Relaxed structures: Pnma PdSi(111) on Pm-3m LaMg(110)

2 cells of PdSi(111) on 4 of LaMg(110), with [01-1] along [1-11]; the film is strained by +4.2% and −4.4% in the plane and +0.1% along its normal. The learned potential PET-MAD placed the film on the substrate, for up to three pairs of terminations. DFT then relaxed up to 6 Å on each side of the interface, with the rest of the substrate held and the rest of the film rigid, and the same atoms of each slab alone.

The interface (20 La, 20 Mg, 40 Pd and 40 Si atoms), relaxed in r2SCAN+rVV10:
120
Lattice="3.9634 5.6052 0 -11.8903 5.6052 0 0 0 38.4" pbc="T T F"
Mg -1.983 2.794 6.975
La -7.928 5.597 6.968
La -3.965 5.597 6.968
La -0.001 5.597 6.968
Mg -9.91 8.399 6.975
Mg -5.946 8.399 6.975
Mg -1.983 8.399 6.975
La -7.928 11.202 6.968
La -3.965 2.804 9.684
La -0.001 2.804 9.684
Mg -9.905 5.608 9.652
Mg -5.942 5.608 9.652
Mg -1.978 5.608 9.652
Mg 1.985 5.608 9.652
La -7.928 8.409 9.684
La -3.965 8.409 9.684
La 0 0 12.467
Mg -5.945 2.803 12.467
Mg -1.982 2.803 12.467
Mg 1.982 2.803 12.467
La -7.927 5.605 12.467
La -3.963 5.605 12.467
La 0 5.605 12.467
Mg -5.945 8.408 12.467
Mg 1.982 5.608 15.05
Mg -5.896 5.7 15.165
La -3.89 8.479 15.166
La -0.031 2.789 15.261
Mg -9.971 5.521 15.308
Mg -2.025 5.607 15.251
La -3.965 2.798 15.356
La -8.047 8.36 15.398
La 0.225 5.472 17.899
La 3.667 5.351 17.986
La -7.775 5.658 18.043
Mg -5.708 8.495 17.975
La -4.147 5.307 18.054
Mg -2.282 8.168 18.238
Mg 1.657 2.41 18.346
Mg -1.81 2.82 18.359
Pd -7.819 8.433 19.578
Pd -4.098 2.273 19.789
Pd -1.881 5.697 19.787
Pd -9.978 4.994 19.932
Si 1.808 6.384 20.336
Si -4.166 9.026 20.277
Pd 0.088 1.625 20.732
Pd -5.919 4.424 20.652
Si -6.6 6.754 20.777
Si -9.297 7.063 20.806
Si -0.675 3.937 20.855
Pd 1.746 3.873 20.91
Si -3.401 4.225 20.898
Pd -4.194 6.632 21.117
Si -2.012 7.623 21.235
Si -7.958 10.336 21.25
Pd 0.03 5.995 22.039
Pd -5.919 8.75 22.08
Pd -2.169 2.568 22.315
Pd -8.13 5.361 22.265
Si -6.193 3.87 23.042
Si -0.248 1.015 23.068
Pd -9.934 7.543 23.228
Pd -3.958 4.736 23.312
Si 1.193 4.308 23.392
Si -7.41 7.362 23.441
Si -1.431 4.591 23.457
Si -4.775 7.113 23.472
Pd -2.263 6.964 23.609
Pd -8.201 9.741 23.63
Si -4.007 2.245 23.849
Si -9.937 5.043 23.828
Pd 1.91 6.335 24.615
Pd -4.019 9.14 24.618
Pd -0.287 2.913 24.904
Pd -6.232 5.715 24.904
Si -4.2 4.216 25.655
Si -10.145 7.019 25.655
Pd -2.015 5.131 25.895
Pd -7.961 7.933 25.895
Si 3.126 4.73 26.037
Si -2.819 7.532 26.037
Si 0.52 4.921 26.087
Si -5.425 7.724 26.087
Pd -0.282 7.324 26.234
Pd -6.227 10.126 26.234
Si -2.062 2.633 26.473
Si -8.007 5.436 26.473
Pd -0.085 1.114 27.219
Pd -6.03 3.916 27.219
Pd 1.682 3.286 27.452
Pd -4.263 6.088 27.452
Si -2.302 4.572 28.289
Si -8.248 7.375 28.289
Pd -0.113 5.497 28.408
Pd -6.059 8.299 28.408
Si 2.421 5.287 28.688
Si -0.93 7.846 28.725
Si -3.524 8.089 28.688
Si -6.875 10.648 28.725
Pd -2.368 2.071 28.796
Pd -8.313 4.874 28.796
Si -0.158 3.046 29.013
Si -6.103 5.848 29.013
Pd -4.17 4.334 29.7
Pd -10.115 7.137 29.7
Pd -2.333 6.408 30.185
Pd -8.279 9.211 30.185
Si -0.492 4.888 30.875
Si -6.437 7.691 30.875
Pd 1.794 5.719 31.014
Pd -4.151 8.522 31.014
Pd -0.587 2.39 31.24
Pd -6.532 5.193 31.24
Si -3.083 2.358 31.273
Si -5.476 2.891 31.271
Si -9.029 5.161 31.273
Si -11.421 5.693 31.271
Si 1.563 3.376 31.528
Si -4.383 6.179 31.528

The strained slab of Pnma PdSi(111) alone (40 Pd and 40 Si atoms), relaxed in r2SCAN+rVV10:
80
Lattice="3.9634 5.6052 0 -11.8903 5.6052 0 0 0 25.6" pbc="T T F"
Pd -1.863 5.634 6.9
Pd -7.808 8.437 6.9
Pd -3.943 2.189 7.148
Pd -9.889 4.992 7.148
Si 1.814 6.227 7.514
Si -4.131 9.03 7.514
Si -3.436 4.314 7.94
Si -9.382 7.116 7.94
Pd 0.056 1.59 7.967
Si -0.735 3.905 7.963
Pd -5.889 4.393 7.967
Si -6.68 6.708 7.963
Pd 1.693 3.845 8.253
Pd -4.252 6.648 8.253
Si -2.022 7.558 8.287
Si -7.967 10.36 8.287
Pd 0.023 5.946 9.266
Pd -5.922 8.748 9.266
Pd -2.175 2.539 9.488
Pd -8.12 5.342 9.488
Si -0.268 1.005 10.228
Si -6.213 3.807 10.228
Pd -3.984 4.705 10.446
Pd -9.929 7.508 10.446
Si 1.17 4.277 10.606
Si -1.472 4.556 10.598
Si -4.775 7.08 10.606
Si -7.417 7.359 10.598
Pd -2.278 6.935 10.734
Pd -8.223 9.737 10.735
Si -4.027 2.228 10.99
Si -9.972 5.03 10.99
Pd 1.901 6.306 11.795
Pd -4.044 9.108 11.795
Pd -0.313 2.882 12.056
Pd -6.258 5.684 12.056
Si -4.225 4.185 12.807
Si -10.171 6.988 12.807
Pd -2.041 5.099 13.047
Pd -7.986 7.902 13.047
Si 3.1 4.699 13.189
Si 0.495 4.89 13.239
Si -2.845 7.501 13.189
Si -5.45 7.693 13.239
Pd -0.308 7.293 13.386
Pd -6.253 10.095 13.386
Si -2.088 2.602 13.625
Si -8.033 5.404 13.625
Pd -0.11 1.083 14.371
Pd -6.056 3.885 14.371
Pd 1.656 3.255 14.604
Pd -4.289 6.057 14.604
Si -2.328 4.541 15.441
Si -8.273 7.343 15.441
Pd -0.139 5.466 15.56
Pd -6.084 8.268 15.56
Si 2.396 5.255 15.84
Si -3.549 8.058 15.84
Pd -2.394 2.04 15.947
Pd -8.339 4.843 15.947
Si -0.955 7.815 15.877
Si -6.901 10.617 15.877
Si -0.183 3.015 16.165
Si -6.128 5.817 16.165
Pd -4.196 4.303 16.852
Pd -10.141 7.106 16.852
Pd -2.359 6.377 17.337
Pd -8.304 9.18 17.337
Si -0.517 4.857 18.028
Si -6.463 7.659 18.028
Pd 1.768 5.688 18.166
Pd -4.177 8.491 18.166
Si -3.109 2.327 18.425
Pd -0.613 2.359 18.392
Si -5.502 2.86 18.424
Si -9.054 5.13 18.425
Pd -6.558 5.162 18.392
Si -11.447 5.662 18.424
Si 1.537 3.345 18.68
Si -4.408 6.148 18.68

The interface (20 La, 20 Mg, 40 Pd and 40 Si atoms), relaxed in r2SCAN+rVV10:
120
Lattice="3.9634 5.6052 0 -11.8903 5.6052 0 0 0 38.4" pbc="T T F"
Mg -1.983 2.794 6.843
La -7.928 5.597 6.836
La -3.965 5.597 6.836
La -0.001 5.597 6.836
Mg -9.91 8.399 6.843
Mg -5.946 8.399 6.843
Mg -1.983 8.399 6.843
La -7.928 11.202 6.836
Mg -9.905 5.608 9.52
Mg -5.942 5.608 9.52
Mg -1.978 5.608 9.52
Mg 1.985 5.608 9.52
La -3.965 2.804 9.552
La -0.001 2.804 9.552
La -7.928 8.409 9.552
La -3.965 8.409 9.552
La 0 0 12.335
Mg -5.945 2.803 12.335
Mg -1.982 2.803 12.335
Mg 1.982 2.803 12.335
La -7.927 5.605 12.335
La -3.963 5.605 12.335
La 0 5.605 12.335
Mg -5.945 8.408 12.335
Mg 1.931 5.444 14.995
La -3.912 8.293 14.979
La 0.004 2.635 15.09
La -3.953 2.753 15.115
Mg -9.817 5.424 15.104
Mg -1.922 5.525 15.244
Mg -6.063 5.589 15.195
La -8.001 8.329 15.277
La -0.025 0.017 17.768
La 0.346 6.23 17.816
Mg -5.658 8.338 17.787
La -4.189 5.245 18.014
Mg -2.433 8.194 17.958
Mg 1.741 3.067 18.111
Mg -1.486 3.276 18.084
La -8.134 5.795 18.222
Pd -7.741 8.547 19.511
Pd -1.792 5.646 19.74
Si 0.132 4.099 20.114
Si -5.904 6.878 20.05
Si -0.949 7.844 20.257
Si -2.386 1.766 20.403
Pd 2.349 5.011 20.406
Pd -3.683 7.76 20.399
Si -6.798 10.559 20.454
Pd 0.132 1.607 20.678
Pd -5.914 4.37 20.681
Si -8.377 4.457 20.748
Si -9.571 8.08 20.883
Si -3.73 5.281 21.036
Pd -1.67 3.712 21.766
Pd -7.622 6.566 21.776
Pd 0.092 5.953 21.927
Pd -5.875 8.686 22.061
Si 2.004 4.405 22.721
Si -3.93 7.2 22.756
Pd -7.651 10.892 22.936
Pd -1.695 8.088 22.95
Si -0.52 2.048 23.109
Si -3.157 2.324 23.117
Si -6.452 4.842 23.123
Si -9.109 5.136 23.17
Pd -9.92 7.515 23.301
Pd -3.926 4.694 23.387
Si -1.703 5.624 23.505
Si -7.723 8.428 23.548
Pd 0.216 4.081 24.295
Pd -5.76 6.884 24.302
Pd 1.992 6.275 24.576
Pd -3.954 9.067 24.596
Si -1.969 7.563 25.342
Si -7.914 10.366 25.342
Pd -3.748 2.872 25.581
Pd -9.693 5.675 25.581
Si 1.393 2.471 25.723
Si -4.552 5.274 25.723
Si -1.213 2.663 25.774
Si -7.158 5.465 25.774
Pd -2.015 5.065 25.92
Pd -7.96 7.868 25.92
Si 0.168 5.98 26.159
Si -5.777 8.782 26.159
Pd 2.144 4.47 26.899
Pd -3.801 7.272 26.899
Pd -0.046 1.041 27.155
Pd -5.991 3.843 27.155
Si -4.037 2.296 27.944
Si -9.983 5.099 27.944
Pd -1.847 3.225 28.14
Pd -7.792 6.027 28.14
Si 0.663 3.07 28.356
Si -2.637 5.598 28.371
Si -5.282 5.873 28.356
Si -8.582 8.4 28.371
Pd -0.136 5.42 28.508
Pd -6.081 8.222 28.508
Si 2.078 6.373 28.714
Si -3.867 9.175 28.714
Pd -1.96 7.683 29.353
Pd -7.905 10.485 29.353
Pd -4.114 4.195 29.682
Pd -10.059 6.998 29.682
Si -2.107 2.604 30.59
Si -8.052 5.407 30.59
Pd 0.118 3.451 30.758
Pd -5.827 6.253 30.758
Si -3.239 6.201 30.915
Si -9.184 9.003 30.915
Pd 1.739 5.723 30.954
Pd -4.206 8.525 30.954
Si -0.863 5.661 31.076
Si -6.808 8.463 31.076
Si -0.01 1.037 31.337
Si -5.955 3.839 31.337
Pd -4.166 2.23 31.667
Pd -10.111 5.032 31.667

The strained slab of Pnma PdSi(111) alone (40 Pd and 40 Si atoms), relaxed in r2SCAN+rVV10:
80
Lattice="3.9634 5.6052 0 -11.8903 5.6052 0 0 0 25.6" pbc="T T F"
Pd -1.658 5.719 6.832
Pd -7.604 8.522 6.832
Si 0.141 4.118 7.129
Si -5.804 6.921 7.129
Si -1.042 7.916 7.408
Si -6.987 10.718 7.408
Si -2.609 1.754 7.59
Si -8.554 4.557 7.59
Pd 2.356 5.05 7.57
Pd -3.589 7.853 7.57
Pd -0.005 1.722 7.767
Pd -5.95 4.525 7.767
Si -3.711 5.354 7.885
Si -9.656 8.157 7.885
Pd -1.737 3.757 8.812
Pd -7.683 6.559 8.812
Pd 0.122 5.863 9.162
Pd -5.823 8.666 9.162
Si 2.008 4.39 9.807
Si -3.937 7.193 9.807
Pd -1.721 8.126 10.029
Pd -7.666 10.929 10.029
Si -0.54 2.086 10.152
Si -3.199 2.361 10.165
Si -6.485 4.888 10.152
Si -9.145 5.163 10.165
Pd -3.975 4.736 10.366
Pd -9.92 7.539 10.366
Si -1.763 5.633 10.582
Si -7.709 8.435 10.582
Pd 0.193 4.081 11.395
Pd -5.752 6.884 11.395
Pd 1.963 6.295 11.616
Pd -3.982 9.098 11.616
Si -1.985 7.565 12.393
Si -7.93 10.368 12.393
Pd -3.764 2.874 12.633
Pd -9.709 5.677 12.633
Si 1.377 2.473 12.774
Si -1.229 2.665 12.825
Si -4.568 5.276 12.774
Si -7.174 5.467 12.825
Pd -2.031 5.067 12.971
Pd -7.976 7.87 12.971
Si 0.153 5.982 13.211
Si -5.793 8.784 13.211
Pd 2.128 4.472 13.951
Pd -3.817 7.275 13.951
Pd -0.062 1.043 14.206
Pd -6.007 3.845 14.206
Si -4.053 2.298 14.995
Si -9.999 5.101 14.995
Pd -1.863 3.227 15.192
Pd -7.808 6.029 15.192
Si 0.647 3.073 15.408
Si -2.653 5.6 15.422
Si -5.298 5.875 15.408
Si -8.598 8.403 15.422
Pd -0.152 5.422 15.56
Pd -6.097 8.224 15.56
Si 2.062 6.375 15.766
Si -3.883 9.178 15.766
Pd -1.976 7.685 16.404
Pd -7.921 10.488 16.404
Pd -4.13 4.198 16.733
Pd -10.075 7 16.733
Si -2.123 2.606 17.642
Si -8.068 5.409 17.642
Pd 0.102 3.453 17.809
Pd -5.843 6.255 17.809
Pd 1.723 5.725 18.006
Si -3.254 6.203 17.966
Pd -4.222 8.527 18.006
Si -9.2 9.005 17.966
Si -0.879 5.663 18.127
Si -6.824 8.466 18.127
Si -0.026 1.039 18.388
Si -5.971 3.841 18.388
Pd -4.182 2.232 18.719
Pd -10.127 5.035 18.719

The interface (20 La, 20 Mg, 40 Pd and 40 Si atoms), relaxed in r2SCAN+rVV10:
120
Lattice="3.9634 5.6052 0 -11.8903 5.6052 0 0 0 38.4" pbc="T T F"
Mg -1.983 2.794 6.762
La -7.928 5.597 6.755
La -3.965 5.597 6.755
La -0.001 5.597 6.755
Mg -9.91 8.399 6.762
Mg -5.946 8.399 6.762
Mg -1.983 8.399 6.762
La -7.928 11.202 6.755
Mg -9.905 5.608 9.439
Mg -5.942 5.608 9.439
Mg -1.978 5.608 9.439
Mg 1.985 5.608 9.439
La -3.965 2.804 9.471
La -0.001 2.804 9.471
La -7.928 8.409 9.471
La -3.965 8.409 9.471
La 0 0 12.253
Mg -5.945 2.803 12.253
Mg -1.982 2.803 12.253
Mg 1.982 2.803 12.253
La -7.927 5.605 12.253
La -3.963 5.605 12.253
La 0 5.605 12.253
Mg -5.945 8.408 12.253
La -3.931 2.934 14.98
Mg 2.113 5.749 15.005
Mg -5.788 5.817 15.046
Mg -2.099 5.771 14.962
La -3.865 8.608 14.965
La 0.006 2.909 15.081
La -8.045 8.424 15.104
Mg -10.105 5.591 15.158
La -0.066 5.471 17.553
La -7.913 5.973 17.788
Mg -5.606 8.578 17.754
Mg -2.058 2.689 17.927
Mg -5.831 2.773 17.851
La -3.946 5.618 18.063
La -8.164 10.852 18.202
Mg 1.391 2.654 18.28
Si -1.558 6.296 19.904
Si -7.385 8.603 19.873
Si -6.713 4.065 20.105
Si -4.117 3.685 20.231
Si -10.029 6.476 20.195
Pd 0.823 7.03 20.218
Pd -5.224 9.767 20.204
Si -0.701 1.549 20.302
Pd -1.554 3.815 20.444
Si 0.802 4.542 20.377
Si -5.236 7.257 20.377
Pd -7.465 6.334 20.689
Pd -9.341 8.578 21.334
Pd -3.42 5.806 21.421
Pd -7.556 10.718 21.646
Pd -1.615 7.971 21.718
Si 0.339 6.407 22.482
Si -5.617 9.163 22.471
Pd -1.417 1.758 22.668
Pd -7.358 4.451 22.724
Si 1.091 1.56 22.765
Si -2.236 4.141 22.847
Si -4.842 4.384 22.849
Pd 0.285 3.968 22.914
Si -8.188 6.907 22.914
Pd -5.693 6.734 22.989
Si 2.503 4.834 23.186
Si -3.472 7.612 23.225
Pd -1.475 6.139 24.043
Pd -7.439 8.942 24.022
Pd -3.661 2.698 24.285
Pd -9.629 5.497 24.28
Si -1.682 1.181 25.041
Si -7.628 3.984 25.041
Pd 0.502 2.095 25.281
Pd -5.443 4.898 25.281
Si -0.302 4.497 25.422
Si -6.247 7.299 25.422
Si -2.908 4.688 25.473
Si -8.853 7.491 25.473
Pd 2.235 4.288 25.619
Pd -3.71 7.091 25.619
Si -1.526 8.005 25.859
Si -7.472 10.808 25.859
Pd 0.499 6.509 26.605
Pd -5.447 9.311 26.605
Pd -1.717 3.066 26.879
Pd -7.662 5.868 26.879
Si 0.241 1.539 27.656
Si -5.704 4.341 27.656
Pd -3.506 5.262 27.9
Pd -9.452 8.065 27.9
Si -0.996 5.113 28.023
Si -6.941 7.916 28.023
Si 1.633 4.844 28.062
Si -4.312 7.646 28.062
Pd -1.799 7.474 28.195
Pd -7.745 10.277 28.195
Si -3.547 2.794 28.414
Si -9.492 5.596 28.414
Pd -1.618 1.265 29.147
Pd -7.563 4.067 29.147
Pd 0.127 3.431 29.351
Pd -5.818 6.234 29.351
Si -3.77 4.651 30.338
Si -9.716 7.454 30.338
Pd -1.555 5.558 30.374
Pd -7.5 8.36 30.374
Si 0.877 5.489 30.63
Si -5.068 8.291 30.63
Pd -3.88 2.203 30.675
Pd -9.825 5.005 30.675
Si 3.557 5.091 30.67
Si -2.388 7.894 30.67
Si -1.648 3.159 31.072
Si -7.593 5.962 31.072
Pd 0.126 1.591 31.498
Pd -5.82 4.394 31.498
Pd 1.981 3.775 31.741
Pd -3.964 6.577 31.741

The strained slab of Pnma PdSi(111) alone (40 Pd and 40 Si atoms), relaxed in r2SCAN+rVV10:
80
Lattice="3.9634 5.6052 0 -11.8903 5.6052 0 0 0 25.6" pbc="T T F"
Si -1.375 6.097 6.873
Si -7.32 8.899 6.873
Si -0.717 1.542 7.137
Si -6.662 4.345 7.137
Si -4.263 3.782 7.163
Si -10.208 6.585 7.163
Pd 0.784 7.096 7.199
Pd -5.161 9.899 7.199
Pd -1.609 3.763 7.438
Pd -7.554 6.565 7.439
Si 0.711 4.59 7.457
Si -5.235 7.393 7.457
Pd -3.438 5.851 8.278
Pd -9.384 8.654 8.278
Pd -1.579 7.914 8.723
Pd -7.524 10.717 8.723
Si 0.33 6.423 9.417
Si -5.615 9.225 9.417
Si 1.083 1.616 9.723
Pd -1.412 1.761 9.653
Si -2.252 4.162 9.738
Si -4.863 4.418 9.723
Pd -7.357 4.563 9.653
Si -8.197 6.965 9.738
Pd 0.263 3.984 9.965
Pd -5.682 6.787 9.965
Si 2.482 4.861 10.144
Si -3.464 7.664 10.144
Pd -1.502 6.148 10.995
Pd -7.447 8.951 10.995
Pd -3.679 2.737 11.207
Pd -9.624 5.54 11.207
Si -1.692 1.208 11.982
Si -7.637 4.01 11.982
Pd 0.493 2.122 12.221
Pd -5.453 4.925 12.221
Si -0.312 4.524 12.363
Si -2.917 4.715 12.414
Si -6.257 7.326 12.363
Si -8.862 7.518 12.414
Pd 2.226 4.315 12.56
Pd -3.72 7.118 12.56
Si -1.536 8.032 12.799
Si -7.481 10.835 12.799
Pd 0.489 6.536 13.546
Pd -5.456 9.338 13.546
Pd -1.726 3.092 13.819
Pd -7.672 5.895 13.819
Si 0.232 1.565 14.597
Si -5.714 4.368 14.597
Pd -3.516 5.289 14.84
Pd -9.461 8.091 14.84
Si 1.623 4.871 15.003
Si -1.005 5.14 14.964
Si -4.322 7.673 15.003
Si -6.951 7.942 14.964
Pd -1.809 7.501 15.136
Pd -7.754 10.303 15.136
Si -3.556 2.821 15.355
Si -9.501 5.623 15.355
Pd -1.627 1.292 16.088
Pd -7.572 4.094 16.088
Pd 0.118 3.458 16.291
Pd -5.827 6.261 16.291
Si -3.78 4.678 17.279
Pd -1.564 5.585 17.315
Si -9.725 7.481 17.279
Pd -7.509 8.387 17.315
Pd -3.889 2.229 17.616
Pd -9.834 5.032 17.616
Si 3.548 5.118 17.611
Si 0.868 5.516 17.571
Si -2.397 7.92 17.611
Si -5.077 8.318 17.571
Si -1.657 3.186 18.012
Si -7.603 5.989 18.012
Pd 0.116 1.618 18.439
Pd -5.829 4.421 18.439
Pd 1.972 3.802 18.682
Pd -3.973 6.604 18.682
